Relaxed surfaces of Pt13Au3Ti4 (P-3m1)

Miller indices refer to the conventional cell with roughly a = 5.6 Å, c = 22.9 Å. A slab's termination, or an adsorbate's site, needn't be the most stable one. Unless it was free, the lattice is the bulk crystal's, which may come from another functional.

A (0001) slab (6 Au, 26 Pt and 8 Ti atoms), relaxed in RPBE:
40
Lattice="5.6643 0 0 -2.8322 4.9055 0 0 0 35.3577" pbc="T T F"
Au 1.403 0.81 7.317
Au 4.261 0.81 7.317
Au 2.832 3.285 7.317
Pt 0 3.27 7.387
Ti 0 0 9.801
Pt 2.832 0.005 9.771
Pt 1.42 2.45 9.771
Pt 4.244 2.45 9.771
Pt 0 1.618 11.997
Ti 2.832 1.635 11.965
Pt -1.431 4.096 11.997
Pt 1.431 4.096 11.997
Ti 0 0 14.216
Pt 2.832 0.004 14.278
Pt 1.419 2.451 14.278
Pt 4.245 2.451 14.278
Pt 0 1.629 16.546
Ti 2.832 1.635 16.471
Pt -1.422 4.091 16.546
Pt 1.422 4.091 16.546
Pt 1.41 0.814 18.811
Pt 4.254 0.814 18.811
Pt 2.832 3.277 18.811
Ti 0 3.27 18.887
Ti 0 0 21.142
Pt -1.413 2.455 21.08
Pt 1.413 2.455 21.08
Pt 0 4.902 21.08
Pt 1.402 0.809 23.361
Pt 4.263 0.809 23.361
Ti 0 3.27 23.393
Pt 2.832 3.287 23.361
Ti 0 0 25.557
Pt -1.412 2.455 25.587
Pt 1.412 2.455 25.587
Pt 0 4.901 25.587
Au 0 1.62 28.041
Pt 2.832 1.635 27.97
Au -1.429 4.095 28.041
Au 1.429 4.095 28.041

A (0001) slab with H added as an adsorbate (18 Au, 1 H, 78 Pt and 24 Ti atoms), relaxed in RPBE with the first 60 atoms held:
121
Lattice="0 9.8109 0 -8.4965 4.9055 0 0 0 35.3577" pbc="T T F"
Au -1.403 0.81 6.067
Pt -5.664 3.27 6.137
Au -2.832 3.285 6.067
Pt 0 3.27 6.137
Au -7.093 5.715 6.067
Au -4.235 5.715 6.067
Au -1.429 5.715 6.067
Au -5.664 8.191 6.067
Pt -2.832 8.176 6.137
Au 0 8.191 6.067
Au -7.067 10.621 6.067
Au -4.261 10.621 6.067
Pt -4.244 2.45 8.521
Pt -1.42 2.45 8.521
Pt -5.664 4.91 8.521
Pt 0 4.91 8.521
Pt -7.076 7.356 8.521
Pt -4.252 7.356 8.521
Pt -1.412 7.356 8.521
Pt -2.832 9.816 8.521
Pt -7.085 12.261 8.521
Ti 0 0 8.551
Ti -2.832 4.905 8.551
Ti -5.664 9.811 8.551
Ti -2.832 1.635 10.715
Pt 0 1.618 10.747
Pt -7.095 4.096 10.747
Pt -4.234 4.096 10.747
Pt -1.431 4.096 10.747
Ti -5.664 6.541 10.715
Pt -2.832 6.524 10.747
Ti 0 6.541 10.715
Pt -7.066 9.002 10.747
Pt -4.263 9.002 10.747
Pt -1.402 9.002 10.747
Pt -5.664 11.429 10.747
Ti 0 0 12.966
Pt -4.245 2.451 13.028
Pt -1.419 2.451 13.028
Pt -5.664 4.909 13.028
Ti -2.832 4.905 12.966
Pt 0 4.909 13.028
Pt -7.077 7.356 13.028
Pt -4.252 7.356 13.028
Pt -1.413 7.356 13.028
Ti -5.664 9.811 12.966
Pt -2.832 9.815 13.028
Pt -7.084 12.262 13.028
Ti -2.832 1.635 15.221
Ti -5.664 6.541 15.221
Ti 0 6.541 15.221
Pt 0 1.629 15.296
Pt -7.086 4.091 15.296
Pt -4.243 4.091 15.296
Pt -1.422 4.091 15.296
Pt -2.832 6.534 15.296
Pt -7.075 8.997 15.296
Pt -4.254 8.997 15.296
Pt -1.41 8.997 15.296
Pt -5.664 11.44 15.296
Pt -1.41 0.815 17.559
Ti -5.664 3.271 17.63
Pt -2.833 3.277 17.559
Ti 0.001 3.27 17.63
Pt -7.086 5.72 17.561
Pt -4.243 5.72 17.561
Pt -1.423 5.72 17.559
Pt -5.664 8.182 17.561
Ti -2.833 8.175 17.63
Pt -7.075 10.624 17.559
Pt -4.254 10.624 17.559
Pt -8.496 13.088 17.559
Pt -4.252 2.455 19.824
Pt -1.412 2.455 19.824
Pt -5.664 4.902 19.831
Pt 0 4.901 19.824
Pt -7.083 7.36 19.831
Pt -4.246 7.36 19.831
Pt -1.42 7.361 19.824
Pt -2.832 9.806 19.824
Pt -7.076 12.266 19.824
Ti -8.492 4.908 19.894
Ti -2.836 4.908 19.894
Ti -5.664 9.806 19.894
Pt -1.4 0.811 22.102
Pt -2.835 3.288 22.102
Ti -0.004 3.272 22.122
Pt -7.091 5.717 22.12
Pt -4.238 5.717 22.12
Pt -1.432 5.716 22.102
Pt -5.664 8.188 22.12
Ti -2.828 8.178 22.122
Pt -7.067 10.618 22.102
Pt -4.262 10.618 22.102
Pt -8.494 13.098 22.102
Ti -5.664 13.077 22.122
Pt -4.257 2.459 24.32
Pt -1.407 2.457 24.32
Ti -2.827 4.903 24.301
Pt -1.426 7.363 24.32
Pt -8.496 9.8 24.32
Ti -5.664 9.816 24.301
Pt -2.833 9.8 24.32
Ti -0.005 9.808 24.301
Pt -7.072 12.27 24.32
Pt -5.664 4.89 24.36
Pt -7.094 7.366 24.36
Pt -4.235 7.366 24.36
Pt -2.832 1.635 26.696
Pt 0 6.541 26.696
Au -0.011 1.617 26.778
Au -4.227 4.088 26.778
Au -1.425 4.093 26.803
Pt -5.664 6.541 26.788
Au -2.821 6.522 26.778
Au -7.07 9.012 26.778
Au -4.259 9.012 26.778
Au -1.407 8.999 26.803
Au -5.664 11.435 26.803
Au -7.102 13.899 26.778
H -5.664 6.541 28.345

A (0001) slab with OH added as an adsorbate (18 Au, 1 H, 1 O, 78 Pt and 24 Ti atoms), relaxed in RPBE with the first 60 atoms held:
122
Lattice="0 9.8109 0 -8.4965 4.9055 0 0 0 35.3577" pbc="T T F"
Au -1.403 0.81 6.067
Pt -5.664 3.27 6.137
Au -2.832 3.285 6.067
Pt 0 3.27 6.137
Au -7.093 5.715 6.067
Au -4.235 5.715 6.067
Au -1.429 5.715 6.067
Au -5.664 8.191 6.067
Pt -2.832 8.176 6.137
Au 0 8.191 6.067
Au -7.067 10.621 6.067
Au -4.261 10.621 6.067
Pt -4.244 2.45 8.521
Pt -1.42 2.45 8.521
Pt -5.664 4.91 8.521
Pt 0 4.91 8.521
Pt -7.076 7.356 8.521
Pt -4.252 7.356 8.521
Pt -1.412 7.356 8.521
Pt -2.832 9.816 8.521
Pt -7.085 12.261 8.521
Ti 0 0 8.551
Ti -2.832 4.905 8.551
Ti -5.664 9.811 8.551
Ti -2.832 1.635 10.715
Pt 0 1.618 10.747
Pt -7.095 4.096 10.747
Pt -4.234 4.096 10.747
Pt -1.431 4.096 10.747
Ti -5.664 6.541 10.715
Pt -2.832 6.524 10.747
Ti 0 6.541 10.715
Pt -7.066 9.002 10.747
Pt -4.263 9.002 10.747
Pt -1.402 9.002 10.747
Pt -5.664 11.429 10.747
Ti 0 0 12.966
Pt -4.245 2.451 13.028
Pt -1.419 2.451 13.028
Pt -5.664 4.909 13.028
Ti -2.832 4.905 12.966
Pt 0 4.909 13.028
Pt -7.077 7.356 13.028
Pt -4.252 7.356 13.028
Pt -1.413 7.356 13.028
Ti -5.664 9.811 12.966
Pt -2.832 9.815 13.028
Pt -7.084 12.262 13.028
Ti -2.832 1.635 15.221
Ti -5.664 6.541 15.221
Ti 0 6.541 15.221
Pt 0 1.629 15.296
Pt -7.086 4.091 15.296
Pt -4.243 4.091 15.296
Pt -1.422 4.091 15.296
Pt -2.832 6.534 15.296
Pt -7.075 8.997 15.296
Pt -4.254 8.997 15.296
Pt -1.41 8.997 15.296
Pt -5.664 11.44 15.296
Pt -1.411 0.815 17.563
Ti -5.663 3.269 17.634
Pt -2.832 3.275 17.562
Ti -0.001 3.269 17.634
Pt -7.086 5.72 17.56
Pt -4.242 5.719 17.56
Pt -1.422 5.719 17.56
Pt -5.664 8.182 17.56
Ti -2.832 8.177 17.634
Pt 0 8.182 17.56
Pt -7.074 10.625 17.56
Pt -4.253 10.626 17.562
Pt -4.249 2.453 19.838
Pt -1.414 2.453 19.838
Pt -5.663 4.9 19.827
Pt -0.001 4.9 19.827
Pt -7.085 7.36 19.827
Pt -4.244 7.361 19.827
Pt -1.419 7.361 19.827
Pt -2.831 9.808 19.838
Pt -7.075 12.265 19.827
Ti -0.006 0.003 19.9
Ti -2.832 4.899 19.899
Ti -5.658 9.814 19.899
Pt -1.406 0.812 22.136
Ti -5.662 3.269 22.136
Pt -2.831 3.28 22.134
Ti -0.001 3.268 22.137
Pt -7.096 5.716 22.103
Pt -4.233 5.711 22.103
Pt -1.429 5.711 22.103
Pt -5.661 8.193 22.103
Ti -2.831 8.178 22.137
Pt -0.002 8.193 22.103
Pt -7.063 10.622 22.103
Pt -4.256 10.623 22.134
Ti -8.493 4.903 24.306
Pt -5.664 4.895 24.319
Ti -2.831 4.908 24.305
Pt -7.086 7.365 24.319
Pt -4.239 7.36 24.32
Pt -1.425 7.36 24.319
Pt -8.493 9.802 24.32
Ti -5.666 9.809 24.305
Pt -7.071 12.269 24.319
Pt -4.252 2.455 24.391
Pt -1.413 2.459 24.394
Pt -2.836 9.805 24.394
Pt -5.661 6.54 26.707
Pt -8.494 11.443 26.707
Au -7.087 4.091 26.809
Au -4.244 4.113 26.785
Au -1.424 4.114 26.779
Au -8.474 6.518 26.769
Au -2.831 6.531 26.806
Au -7.071 8.997 26.806
Au -4.275 8.987 26.779
Au -1.386 8.985 26.769
Au -5.684 11.43 26.785
Pt -2.839 1.639 26.868
O -2.694 1.555 28.887
H -3.478 2.008 29.246

A (0001) slab with OH added as an adsorbate (18 Au, 1 H, 1 O, 78 Pt and 24 Ti atoms), relaxed in RPBE with the first 60 atoms held:
122
Lattice="0 9.8109 0 -8.4965 4.9055 0 0 0 35.3577" pbc="T T F"
Au -1.403 0.81 6.067
Pt -5.664 3.27 6.137
Au -2.832 3.285 6.067
Pt 0 3.27 6.137
Au -7.093 5.715 6.067
Au -4.235 5.715 6.067
Au -1.429 5.715 6.067
Au -5.664 8.191 6.067
Pt -2.832 8.176 6.137
Au 0 8.191 6.067
Au -7.067 10.621 6.067
Au -4.261 10.621 6.067
Pt -4.244 2.45 8.521
Pt -1.42 2.45 8.521
Pt -5.664 4.91 8.521
Pt 0 4.91 8.521
Pt -7.076 7.356 8.521
Pt -4.252 7.356 8.521
Pt -1.412 7.356 8.521
Pt -2.832 9.816 8.521
Pt -7.085 12.261 8.521
Ti 0 0 8.551
Ti -2.832 4.905 8.551
Ti -5.664 9.811 8.551
Ti -2.832 1.635 10.715
Pt 0 1.618 10.747
Pt -7.095 4.096 10.747
Pt -4.234 4.096 10.747
Pt -1.431 4.096 10.747
Ti -5.664 6.541 10.715
Pt -2.832 6.524 10.747
Ti 0 6.541 10.715
Pt -7.066 9.002 10.747
Pt -4.263 9.002 10.747
Pt -1.402 9.002 10.747
Pt -5.664 11.429 10.747
Ti 0 0 12.966
Pt -4.245 2.451 13.028
Pt -1.419 2.451 13.028
Pt -5.664 4.909 13.028
Ti -2.832 4.905 12.966
Pt 0 4.909 13.028
Pt -7.077 7.356 13.028
Pt -4.252 7.356 13.028
Pt -1.413 7.356 13.028
Ti -5.664 9.811 12.966
Pt -2.832 9.815 13.028
Pt -7.084 12.262 13.028
Ti -2.832 1.635 15.221
Ti -5.664 6.541 15.221
Ti 0 6.541 15.221
Pt 0 1.629 15.296
Pt -7.086 4.091 15.296
Pt -4.243 4.091 15.296
Pt -1.422 4.091 15.296
Pt -2.832 6.534 15.296
Pt -7.075 8.997 15.296
Pt -4.254 8.997 15.296
Pt -1.41 8.997 15.296
Pt -5.664 11.44 15.296
Pt -1.412 0.815 17.559
Ti -5.664 3.271 17.64
Pt -2.832 3.276 17.559
Ti 0 3.27 17.64
Pt -7.085 5.719 17.56
Pt -4.243 5.719 17.56
Pt -1.421 5.72 17.559
Pt -5.664 8.18 17.559
Ti -2.832 8.176 17.64
Pt 0 8.181 17.559
Pt -7.075 10.625 17.56
Pt -4.254 10.625 17.56
Pt -4.252 2.455 19.829
Pt -1.414 2.456 19.828
Pt -5.664 4.902 19.831
Pt -7.084 7.358 19.828
Pt -4.245 7.358 19.828
Pt -1.418 7.361 19.828
Pt -8.494 9.808 19.829
Pt -2.834 9.808 19.829
Pt -7.077 12.266 19.829
Ti -0.002 0.002 19.906
Ti -2.83 4.907 19.906
Ti -5.664 9.811 19.899
Ti -5.664 3.274 22.146
Pt -2.83 3.287 22.11
Ti -0.002 3.271 22.149
Pt -7.096 5.711 22.112
Pt -4.232 5.711 22.112
Pt -1.426 5.716 22.104
Pt -5.664 8.189 22.103
Ti -2.83 8.176 22.149
Pt -0.002 8.193 22.11
Pt -7.063 10.62 22.113
Pt -4.266 10.62 22.113
Pt -1.406 10.621 22.104
Pt -4.247 2.471 24.332
Pt -1.41 2.451 24.333
Pt -5.664 4.899 24.339
Pt 0 4.902 24.331
Pt -7.084 7.363 24.33
Pt -4.244 7.363 24.33
Pt -1.422 7.356 24.333
Ti -5.664 9.805 24.32
Pt -2.832 9.807 24.331
Pt -7.081 12.282 24.332
Ti -2.855 4.88 24.36
Ti -8.474 14.69 24.36
Pt -0.015 6.522 26.702
Pt -5.664 6.574 26.684
Au -5.664 11.379 26.698
Pt -2.817 11.427 26.702
Au -0.003 1.623 26.802
Au -4.224 4.097 26.825
Au -1.428 4.086 26.805
Au -2.83 6.528 26.802
Au -7.081 8.989 26.814
Au -4.248 8.989 26.814
Au -1.405 8.991 26.805
Au -7.105 13.908 26.825
O -5.664 3.797 28.68
H -5.664 4.664 29.122
